Relaxed structures from a DFT study of an O vacancy in a stack of monoclinic HfO2(010) between Mo(110) electrodes

They can include metastable forms and reference structures, such as a clean host or a free molecule. Learned potentials proposed many of the starting structures, and made any amorphous part.

A periodic cell (Hf56Mo75O111), relaxed in r2SCAN:
242
Lattice="10.59 0 0 -1.6816 10.0883 0 0.6864 0.2743 29.7696" pbc="T T T"
Mo 6.49 2.294 0.019
Mo 9.142 2.912 0.009
Mo 6.793 7.65 0.011
Mo 1.765 8.884 0.032
Mo 8.982 0.256 0.118
Mo 6.723 5.048 0.142
Mo 1.46 6.274 0.086
Mo -0.814 8.25 0.146
Mo 4.968 0.587 2.14
Mo 2.751 5.292 2.148
Mo 7.634 1.257 2.165
Mo -0.188 1.922 2.205
Mo 2.474 2.601 2.194
Mo 5.182 3.28 2.157
Mo 7.944 3.979 2.175
Mo -0.013 4.596 2.185
Mo 5.426 5.947 2.178
Mo 8.169 6.672 2.217
Mo 0.292 7.268 2.195
Mo 3.041 7.989 2.159
Mo 5.721 8.665 2.175
Mo 8.443 9.339 2.198
Mo 0.58 10.027 2.21
Mo 8.887 0.248 4.405
Mo 1.006 0.913 4.391
Mo 3.728 1.603 4.381
Mo 6.437 2.272 4.373
Mo 9.135 2.936 4.405
Mo 1.262 3.601 4.38
Mo 3.977 4.285 4.373
Mo 6.681 4.958 4.405
Mo 9.405 5.623 4.422
Mo 1.516 6.274 4.386
Mo 4.241 6.968 4.38
Mo 6.95 7.64 4.389
Mo -0.936 8.32 4.427
Mo 1.789 8.978 4.368
Mo 4.491 9.664 4.395
Mo 2.978 7.954 6.538
Mo 4.959 0.554 6.576
Mo 7.669 1.258 6.584
Mo 10.371 1.913 6.629
Mo 2.536 2.611 6.573
Mo 5.213 3.277 6.601
Mo 7.915 3.95 6.627
Mo 0.03 4.618 6.62
Mo 2.729 5.283 6.566
Mo 5.474 5.977 6.616
Mo 0.303 7.32 6.608
Mo 5.705 8.647 6.637
Mo 8.419 9.314 6.645
Mo 0.563 10.02 6.603
Mo 8.14 6.628 6.684
Mo 4.044 7.018 8.648
Mo 1.117 0.914 8.693
Mo 6.379 2.239 8.686
Mo 9.173 2.857 8.739
Mo 1.798 8.967 8.7
Mo 8.789 0.199 8.806
Mo 3.815 1.658 8.844
Mo 1.407 3.549 8.758
Mo 3.936 4.329 8.819
Mo 9.509 5.598 8.759
Mo -0.934 8.319 8.808
Mo 4.554 9.701 8.778
Mo 6.487 5.029 8.88
Mo 1.425 6.18 8.924
Mo 7.039 7.628 8.928
O 3.488 8.564 10.279
O 6.827 3.479 10.379
O 9.437 4.203 10.385
O 0.461 9.175 10.381
O 9.049 1.476 10.537
O 6.731 6.263 10.684
O 3.581 1.443 10.847
O 1.477 6.464 10.977
Hf 5.049 7.415 11.242
Hf 0.038 2.642 11.288
Hf 5.232 2.556 11.393
Hf -0.29 7.404 11.375
Hf 2.679 4.924 11.595
Hf 7.917 4.76 11.71
Hf 2.115 9.731 11.716
Hf 7.454 9.902 11.774
O 0.27 0.832 12.28
O 5.537 0.755 12.3
O 4.435 5.867 12.329
O 9.656 5.85 12.444
O 1.354 3.539 12.634
O 6.034 8.53 12.675
O 3.983 3.468 12.829
O 8.664 8.476 12.797
O 9.283 3.402 12.867
O 6.61 3.475 12.86
O 0.738 8.471 12.855
O 3.357 8.434 12.955
O 8.137 0.838 13.235
O 2.889 0.785 13.3
O 7.152 5.879 13.286
O 1.965 5.815 13.408
Hf 0.151 4.854 13.89
Hf 5.393 4.87 13.898
Hf 4.697 9.841 13.867
Hf -0.556 9.86 13.86
Hf 2.76 2.558 14.291
Hf 8.037 2.584 14.321
Hf 7.295 7.616 14.301
Hf 2.014 7.599 14.352
O 0.988 1.549 14.89
O 6.285 1.517 14.943
O 5.432 6.638 14.934
O 0.15 6.595 14.964
O 8.698 9.012 15.338
O 1.527 3.945 15.446
O 4.173 3.97 15.371
O 9.474 3.976 15.372
O 3.41 9.028 15.427
O 6.062 9.006 15.413
O 6.809 3.977 15.474
O 0.742 9.008 15.475
O 8.949 1.548 15.847
O 3.64 1.563 15.866
O 2.819 6.597 15.939
O 8.111 6.589 15.853
Hf 0.128 2.573 16.455
Hf 5.421 2.571 16.468
Hf -0.695 7.623 16.475
Hf 4.603 7.622 16.501
Hf 2.836 4.819 16.917
Hf 8.132 4.829 16.91
Hf 2.025 9.877 16.913
Hf 7.313 9.881 16.891
O 10.77 0.811 17.519
O 5.458 0.838 17.564
O 4.62 5.856 17.561
O 9.899 5.873 17.565
O 1.418 3.436 17.956
O 6.711 3.437 17.971
O 9.363 3.435 18.027
O 0.592 8.466 17.978
O 5.885 8.489 17.958
O 8.522 8.484 18.026
O 4.071 3.441 18.06
O 3.239 8.494 18.082
O 8.096 0.823 18.429
O 7.248 5.867 18.445
O 2.824 0.807 18.461
O 1.973 5.857 18.475
Hf -0.639 9.855 19.049
Hf 0.193 4.832 19.067
Hf 5.493 4.831 19.077
Hf 4.656 9.884 19.075
Hf 2.779 2.575 19.494
Hf 8.07 2.582 19.49
Hf 1.934 7.614 19.52
Hf 7.24 7.617 19.5
O 1.021 1.524 20.09
O 6.306 1.544 20.16
O 0.178 6.565 20.18
O 5.471 6.574 20.175
O 9.497 3.966 20.535
O 8.663 8.982 20.526
O 1.56 3.96 20.631
O 4.194 3.992 20.59
O 6.854 3.97 20.644
O 3.368 9.01 20.583
O 6.014 8.997 20.632
O 0.707 9.003 20.66
O 8.98 1.511 20.981
O 8.131 6.554 21.028
O 3.641 1.567 21.069
O 2.799 6.59 21.089
Hf 0.143 2.536 21.591
Hf 5.442 2.605 21.674
Hf -0.728 7.605 21.677
Hf 4.586 7.609 21.678
Hf 2.858 4.837 22.125
Hf 8.134 4.839 22.128
Hf 2.002 9.896 22.08
Hf 7.282 9.873 22.082
O 10.779 0.781 22.674
O 5.45 0.854 22.734
O 4.552 5.885 22.807
O 9.878 5.87 22.854
O 9.415 3.342 23.106
O 1.485 3.382 23.094
O 6.745 3.456 23.149
O 0.543 8.441 23.188
O 3.214 8.508 23.244
O 5.816 8.515 23.158
O 8.47 8.455 23.167
O 4.101 3.451 23.271
O 8.089 0.816 23.61
O 7.21 5.908 23.635
O 2.918 0.707 23.737
O 1.836 5.889 23.75
Hf 0.222 4.602 24.146
Hf -0.72 9.866 24.243
Hf 5.509 4.842 24.336
Hf 4.608 9.94 24.268
Hf 2.893 2.511 24.732
Hf 8.119 2.602 24.683
Hf 1.962 7.723 24.651
Hf 7.149 7.686 24.693
O 1.114 1.55 25.19
O 6.428 1.501 25.416
O 9.368 4.217 25.43
O 5.394 6.592 25.389
O 8.475 9.166 25.603
O 6.879 3.929 25.812
O 4.244 4.017 25.828
O 3.19 9.094 25.77
O 1.552 3.895 25.863
O 0.506 8.649 25.889
O 5.818 8.986 25.873
O 9.246 1.627 26.091
O 8.039 6.752 26.235
O 3.842 1.637 26.291
O 2.648 6.641 26.255
Hf 4.401 7.663 26.853
Hf 0.455 2.413 26.995
Hf 5.628 2.627 27.053
Hf 9.493 7.958 27.141
Hf 2.89 4.846 27.218
Hf 8.326 4.918 27.155
Hf 1.618 9.993 27.231
Hf 6.797 10.228 27.182
O 10.089 6.063 27.488
O 1.496 0.758 27.597
O 9.556 3.471 27.827
O 7.166 1.497 27.947
O 4.476 5.995 28.058
O 8.166 9.147 28.194
O 6.659 4.166 28.292
O 4.98 0.401 28.353
Mo 1.729 1.211 29.639
Mo 4.603 4.47 29.633
Mo 10.123 6.046 29.566
Mo 5.055 10.051 29.59
Mo 5.025 7.296 29.717
Mo 4.336 1.869 29.76
Mo 1.954 3.828 29.755

A periodic cell (Hf56Mo75O111, net moment 1 μB), relaxed in r2SCAN:
242
Lattice="10.59 0 0 -1.6816 10.0883 0 0.6864 0.2743 29.7696" pbc="T T T"
Mo 6.486 2.284 0.01
Mo 9.144 2.914 0.03
Mo 1.256 3.576 0.003
Mo 6.793 7.654 0.009
Mo 1.741 8.897 0.048
Mo 8.987 0.256 0.131
Mo 6.709 5.048 0.142
Mo 1.441 6.292 0.094
Mo -0.831 8.271 0.109
Mo 4.963 0.597 2.137
Mo 2.743 5.303 2.148
Mo 7.623 1.262 2.164
Mo -0.193 1.933 2.217
Mo 2.468 2.605 2.194
Mo 5.174 3.286 2.154
Mo 7.932 3.985 2.175
Mo -0.02 4.608 2.191
Mo 5.417 5.956 2.177
Mo 8.159 6.684 2.212
Mo 0.273 7.278 2.193
Mo 3.033 7.997 2.157
Mo 5.712 8.67 2.172
Mo 8.439 9.354 2.195
Mo 0.571 10.032 2.204
Mo 8.876 0.257 4.406
Mo 0.997 0.924 4.394
Mo 3.718 1.611 4.378
Mo 6.427 2.282 4.371
Mo 9.124 2.947 4.406
Mo 1.254 3.613 4.384
Mo 3.968 4.294 4.37
Mo 6.672 4.97 4.403
Mo 9.392 5.632 4.422
Mo 1.507 6.285 4.384
Mo 4.231 6.979 4.379
Mo 6.942 7.651 4.385
Mo -0.946 8.33 4.427
Mo 1.778 8.988 4.365
Mo 4.481 9.673 4.393
Mo 2.97 7.963 6.535
Mo 4.949 0.564 6.574
Mo 7.659 1.268 6.581
Mo 10.36 1.922 6.628
Mo 2.527 2.622 6.571
Mo 5.204 3.287 6.597
Mo 7.906 3.96 6.628
Mo 0.021 4.629 6.618
Mo 2.721 5.295 6.566
Mo 5.466 5.987 6.612
Mo 0.294 7.332 6.605
Mo 5.696 8.657 6.634
Mo 8.408 9.324 6.643
Mo 0.555 10.03 6.603
Mo 8.13 6.638 6.685
Mo 4.037 7.029 8.646
Mo 1.106 0.924 8.688
Mo 6.369 2.249 8.681
Mo 9.165 2.867 8.738
Mo 1.786 8.971 8.695
Mo 8.778 0.208 8.804
Mo 3.805 1.672 8.844
Mo 1.395 3.559 8.752
Mo 3.93 4.34 8.81
Mo 9.503 5.614 8.758
Mo -0.94 8.328 8.809
Mo 4.546 9.713 8.774
Mo 6.467 5.04 8.885
Mo 1.418 6.186 8.926
Mo 7.03 7.639 8.928
O 3.482 8.57 10.268
O 6.821 3.488 10.373
O 9.429 4.214 10.376
O 0.463 9.174 10.38
O 9.044 1.479 10.533
O 6.725 6.271 10.68
O 3.58 1.441 10.841
O 1.471 6.467 10.974
Hf 5.036 7.421 11.249
Hf 0.028 2.646 11.295
Hf 5.233 2.551 11.394
Hf -0.3 7.41 11.384
Hf 2.672 4.926 11.598
Hf 7.913 4.759 11.716
Hf 2.111 9.73 11.721
Hf 7.455 9.902 11.772
O 0.27 0.834 12.273
O 5.539 0.751 12.292
O 4.433 5.862 12.32
O 9.655 5.847 12.441
O 1.349 3.541 12.628
O 6.037 8.529 12.667
O 3.978 3.466 12.818
O 8.668 8.475 12.787
O 9.276 3.401 12.857
O 6.607 3.472 12.855
O 3.363 8.427 12.942
O 0.74 8.47 12.851
O 8.139 0.837 13.229
O 2.892 0.782 13.295
O 7.151 5.878 13.28
O 1.965 5.815 13.402
Hf 0.151 4.855 13.895
Hf 5.393 4.867 13.899
Hf 4.7 9.839 13.868
Hf -0.556 9.86 13.863
Hf 2.762 2.556 14.293
Hf 8.035 2.581 14.324
Hf 7.296 7.614 14.303
Hf 2.016 7.598 14.353
O 0.989 1.548 14.884
O 6.285 1.514 14.937
O 5.432 6.638 14.923
O 0.152 6.597 14.958
O 8.698 9.009 15.33
O 1.526 3.943 15.437
O 4.171 3.963 15.359
O 9.473 3.972 15.363
O 3.408 9.024 15.415
O 6.062 9.004 15.405
O 6.806 3.976 15.466
O 0.743 9.008 15.466
O 8.949 1.545 15.842
O 8.11 6.586 15.847
O 3.639 1.559 15.859
O 2.82 6.592 15.929
Hf 0.127 2.574 16.457
Hf 5.419 2.569 16.472
Hf -0.696 7.624 16.479
Hf 4.601 7.617 16.499
Hf 2.836 4.814 16.918
Hf 8.132 4.827 16.91
Hf 2.022 9.874 16.914
Hf 7.313 9.879 16.893
O 10.769 0.812 17.514
O 4.625 5.847 17.545
O 5.457 0.833 17.558
O 9.901 5.867 17.552
O 1.419 3.433 17.948
O 5.884 8.489 17.947
O 4.07 3.436 18.046
O 6.715 3.432 17.962
O 9.365 3.431 18.017
O 0.591 8.473 17.968
O 8.523 8.483 18.018
O 3.238 8.489 18.068
O 8.102 0.816 18.428
O 7.254 5.865 18.438
O 2.822 0.809 18.455
O 1.974 5.855 18.462
Hf 0.198 4.831 19.064
Hf 5.496 4.828 19.074
Hf -0.64 9.865 19.055
Hf 4.655 9.876 19.075
Hf 2.782 2.567 19.504
Hf 8.078 2.576 19.49
Hf 1.937 7.611 19.517
Hf 7.234 7.616 19.497
O 1.017 1.531 20.104
O 5.464 6.582 20.145
O 6.314 1.535 20.153
O 0.174 6.574 20.152
O 9.5 3.967 20.522
O 8.655 8.994 20.516
O 1.564 3.961 20.625
O 4.211 3.965 20.566
O 6.859 3.965 20.631
O 0.706 9.002 20.648
O 3.362 9.008 20.569
O 6.007 8.996 20.633
O 8.976 1.523 20.993
O 8.118 6.565 21.022
O 3.647 1.552 21.066
O 2.812 6.579 21.062
Hf 0.145 2.564 21.624
Hf 5.446 2.586 21.668
Hf -0.731 7.616 21.659
Hf 4.579 7.604 21.678
Hf 2.874 4.823 22.112
Hf 8.142 4.832 22.109
Hf 1.999 9.872 22.095
Hf 7.278 9.878 22.079
O 5.449 0.835 22.733
O 10.769 0.792 22.679
O 4.625 5.853 22.746
O 9.906 5.867 22.769
O 1.483 3.421 23.113
O 6.751 3.443 23.137
O 9.399 3.382 23.111
O 0.532 8.463 23.17
O 3.189 8.479 23.243
O 5.811 8.503 23.165
O 8.466 8.458 23.159
O 4.113 3.44 23.265
O 8.088 0.8 23.614
O 2.903 0.728 23.723
O 1.988 5.862 23.686
O 7.255 5.887 23.657
Hf 0.244 4.75 24.179
Hf -0.723 9.869 24.24
Hf 5.52 4.832 24.308
Hf 4.582 9.912 24.269
Hf 2.874 2.526 24.707
Hf 8.146 2.589 24.658
Hf 1.877 7.642 24.674
Hf 7.155 7.673 24.68
O 1.1 1.557 25.18
O 6.427 1.494 25.402
O 5.378 6.59 25.355
O 9.441 4.139 25.485
O 8.467 9.14 25.603
O 6.907 3.916 25.789
O 4.278 4.022 25.829
O 3.176 9.072 25.779
O 1.591 3.896 25.882
O 0.502 8.755 25.92
O 5.816 8.979 25.875
O 9.24 1.59 26.098
O 3.86 1.653 26.273
O 2.645 6.627 26.296
O 7.981 6.748 26.287
Hf 4.399 7.651 26.819
Hf 0.419 2.467 26.949
Hf 5.657 2.617 27.014
Hf 8.33 4.895 27.128
Hf 9.531 7.906 27.085
Hf 2.92 4.836 27.213
Hf 1.607 10.041 27.212
Hf 6.83 10.179 27.176
O 10.074 6.017 27.524
O 1.515 0.87 27.598
O 7.175 1.45 27.944
O 9.494 3.417 27.87
O 4.504 5.995 28.057
O 8.242 9.141 28.203
O 6.686 4.152 28.278
O 4.973 0.378 28.369
Mo 1.721 1.24 29.631
Mo 10.103 6.051 29.575
Mo 5.047 10.044 29.583
Mo 4.59 4.49 29.651
Mo 5.018 7.308 29.708
Mo 4.338 1.886 29.759

A periodic cell (Hf56Mo75O111), relaxed in HSE06:
242
Lattice="10.59 0 0 -1.6816 10.0883 0 0.6864 0.2743 29.7696" pbc="T T T"
Mo 3.655 1.625 0.018
Mo 6.476 2.238 0.008
Mo 6.807 7.644 0.049
Mo 9.139 2.879 0.069
Mo 1.25 3.577 0.065
Mo 1.684 8.9 0.112
Mo 9.003 0.223 0.194
Mo 6.693 5.011 0.166
Mo 1.373 6.339 0.158
Mo 4.957 0.586 2.149
Mo 7.601 1.24 2.175
Mo -0.205 1.92 2.248
Mo 2.461 2.585 2.211
Mo 5.161 3.269 2.158
Mo 7.914 3.965 2.174
Mo -0.034 4.594 2.208
Mo 2.728 5.296 2.167
Mo 5.402 5.939 2.182
Mo 8.155 6.685 2.214
Mo 0.244 7.252 2.21
Mo 3.024 7.982 2.161
Mo 5.703 8.653 2.183
Mo 8.433 9.347 2.214
Mo 0.54 9.99 2.19
Mo 8.863 0.237 4.417
Mo 0.992 0.912 4.394
Mo 3.701 1.592 4.372
Mo 6.42 2.27 4.37
Mo 9.108 2.928 4.405
Mo 1.246 3.603 4.393
Mo 3.951 4.279 4.365
Mo 6.66 4.959 4.394
Mo 9.374 5.606 4.42
Mo 1.495 6.271 4.377
Mo 4.219 6.967 4.377
Mo 6.934 7.637 4.373
Mo -0.953 8.316 4.438
Mo 1.763 8.976 4.355
Mo 4.468 9.655 4.397
Mo 2.961 7.942 6.521
Mo 4.948 0.547 6.561
Mo 7.649 1.254 6.577
Mo 10.352 1.904 6.619
Mo 2.523 2.608 6.563
Mo 5.2 3.264 6.583
Mo 7.905 3.94 6.619
Mo 0.018 4.616 6.598
Mo 2.718 5.281 6.558
Mo 5.464 5.969 6.589
Mo 0.288 7.319 6.587
Mo 5.686 8.641 6.622
Mo 8.405 9.314 6.628
Mo 0.553 10.02 6.604
Mo 8.126 6.615 6.675
Mo 4.022 7.03 8.62
Mo 1.128 0.895 8.674
Mo 6.342 2.251 8.659
Mo 9.172 2.853 8.708
Mo 1.388 3.529 8.712
Mo 9.511 5.597 8.721
Mo 1.789 8.943 8.684
Mo 4.527 9.692 8.738
Mo 8.768 0.194 8.764
Mo 3.812 1.669 8.827
Mo 3.927 4.352 8.765
Mo -0.921 8.297 8.758
Mo 6.436 5.024 8.865
Mo 1.406 6.165 8.9
Mo 7.023 7.623 8.867
O 3.495 8.53 10.223
O 6.799 3.498 10.345
O 9.391 4.209 10.339
O 0.426 9.191 10.324
O 9.057 1.474 10.482
O 6.739 6.255 10.621
O 3.57 1.463 10.815
O 1.454 6.467 10.935
Hf 5.08 7.398 11.19
Hf 0.009 2.663 11.269
Hf 5.218 2.566 11.375
Hf -0.297 7.411 11.355
Hf 2.663 4.945 11.583
Hf 7.906 4.755 11.706
Hf 2.095 9.759 11.705
Hf 7.428 9.924 11.761
O 5.509 0.774 12.285
O 0.229 0.864 12.274
O 4.419 5.89 12.305
O 9.64 5.864 12.417
O 1.326 3.569 12.601
O 6.005 8.542 12.642
O 9.254 3.422 12.84
O 3.961 3.491 12.802
O 6.591 3.49 12.838
O 0.711 8.49 12.819
O 8.635 8.509 12.778
O 3.309 8.484 12.947
O 8.108 0.852 13.206
O 7.123 5.901 13.243
O 2.861 0.799 13.263
O 1.938 5.841 13.37
Hf 0.143 4.873 13.884
Hf 5.382 4.884 13.888
Hf 4.678 9.85 13.859
Hf -0.575 9.875 13.851
Hf 2.755 2.564 14.289
Hf 8.024 2.587 14.322
Hf 1.996 7.617 14.348
Hf 7.28 7.625 14.296
O 6.286 1.523 14.938
O 0.994 1.556 14.887
O 5.436 6.644 14.925
O 0.147 6.609 14.953
O 8.69 9.014 15.325
O 1.522 3.95 15.422
O 4.168 3.967 15.351
O 9.468 3.976 15.353
O 3.402 9.029 15.419
O 6.054 9.011 15.392
O 6.804 3.98 15.456
O 0.734 9.017 15.452
O 3.645 1.565 15.84
O 8.953 1.551 15.826
O 8.111 6.593 15.829
O 2.825 6.597 15.904
Hf 0.119 2.585 16.457
Hf 5.411 2.58 16.474
Hf -0.706 7.636 16.479
Hf 4.591 7.626 16.499
Hf 2.833 4.829 16.917
Hf 8.126 4.841 16.91
Hf 2.015 9.888 16.915
Hf 7.308 9.89 16.892
O 10.749 0.83 17.523
O 5.438 0.849 17.568
O 4.606 5.862 17.554
O 9.885 5.882 17.556
O 1.412 3.455 17.945
O 5.876 8.507 17.945
O 4.062 3.455 18.046
O 6.708 3.451 17.96
O 9.358 3.451 18.014
O 0.585 8.496 17.962
O 8.516 8.503 18.018
O 3.231 8.506 18.065
O 2.802 0.832 18.442
O 8.089 0.829 18.421
O 7.239 5.88 18.431
O 1.961 5.871 18.452
Hf 0.198 4.846 19.068
Hf 5.492 4.841 19.083
Hf -0.638 9.889 19.063
Hf 4.654 9.887 19.08
Hf 2.781 2.578 19.52
Hf 8.081 2.58 19.497
Hf 1.94 7.62 19.524
Hf 7.233 7.621 19.506
O 1.03 1.546 20.132
O 6.332 1.539 20.167
O 0.185 6.588 20.157
O 5.474 6.59 20.159
O 9.504 3.971 20.526
O 8.663 9.001 20.523
O 1.568 3.97 20.639
O 4.214 3.97 20.578
O 6.862 3.966 20.632
O 0.717 9.009 20.643
O 3.371 9.008 20.57
O 6.013 9 20.642
O 8.991 1.537 21
O 8.128 6.58 21.026
O 3.674 1.554 21.055
O 2.825 6.587 21.068
Hf 0.147 2.591 21.659
Hf 5.449 2.586 21.68
Hf -0.72 7.63 21.67
Hf 4.584 7.613 21.701
Hf 2.872 4.843 22.138
Hf 8.148 4.835 22.108
Hf 2.013 9.877 22.11
Hf 7.296 9.885 22.083
O 10.76 0.818 22.705
O 5.452 0.843 22.761
O 4.63 5.862 22.772
O 9.91 5.872 22.753
O 6.755 3.449 23.145
O 9.386 3.417 23.135
O 1.475 3.477 23.149
O 0.552 8.504 23.163
O 3.202 8.498 23.248
O 5.838 8.495 23.191
O 8.485 8.485 23.177
O 4.115 3.46 23.284
O 8.1 0.793 23.618
O 2.883 0.772 23.699
O 1.99 5.894 23.708
O 7.278 5.879 23.674
Hf 0.236 4.856 24.233
Hf 5.545 4.829 24.316
Hf -0.7 9.883 24.254
Hf 4.606 9.902 24.288
Hf 2.871 2.542 24.715
Hf 8.182 2.552 24.67
Hf 1.867 7.658 24.726
Hf 7.206 7.654 24.708
O 1.108 1.574 25.201
O 6.449 1.502 25.396
O 5.431 6.588 25.381
O 9.546 4.011 25.571
O 8.538 9.069 25.663
O 6.958 3.893 25.793
O 3.258 9.054 25.802
O 1.647 3.904 25.923
O 4.33 4.023 25.867
O 0.591 8.912 25.908
O 5.891 8.979 25.913
O 9.256 1.502 26.123
O 3.914 1.651 26.26
O 2.703 6.639 26.332
O 8.017 6.69 26.329
Hf 4.459 7.649 26.828
Hf 0.384 2.529 26.929
Hf 9.736 7.694 26.902
Hf 5.714 2.583 27.017
Hf 8.34 4.829 27.158
Hf 2.973 4.85 27.23
Hf 1.593 10.124 27.263
Hf 6.981 10.077 27.252
O 1.538 0.994 27.636
O 10.097 5.85 27.605
O 9.41 3.29 27.941
O 7.198 1.319 27.961
O 4.539 5.987 28.093
O 6.72 4.093 28.296
O 8.501 9.127 28.365
O 4.961 0.322 28.452
Mo 10.054 6.044 29.613
Mo 5.022 9.995 29.591
Mo 1.727 1.291 29.657
Mo 4.546 4.504 29.712
Mo -0.306 8.562 29.711
Mo 4.994 7.3 29.753
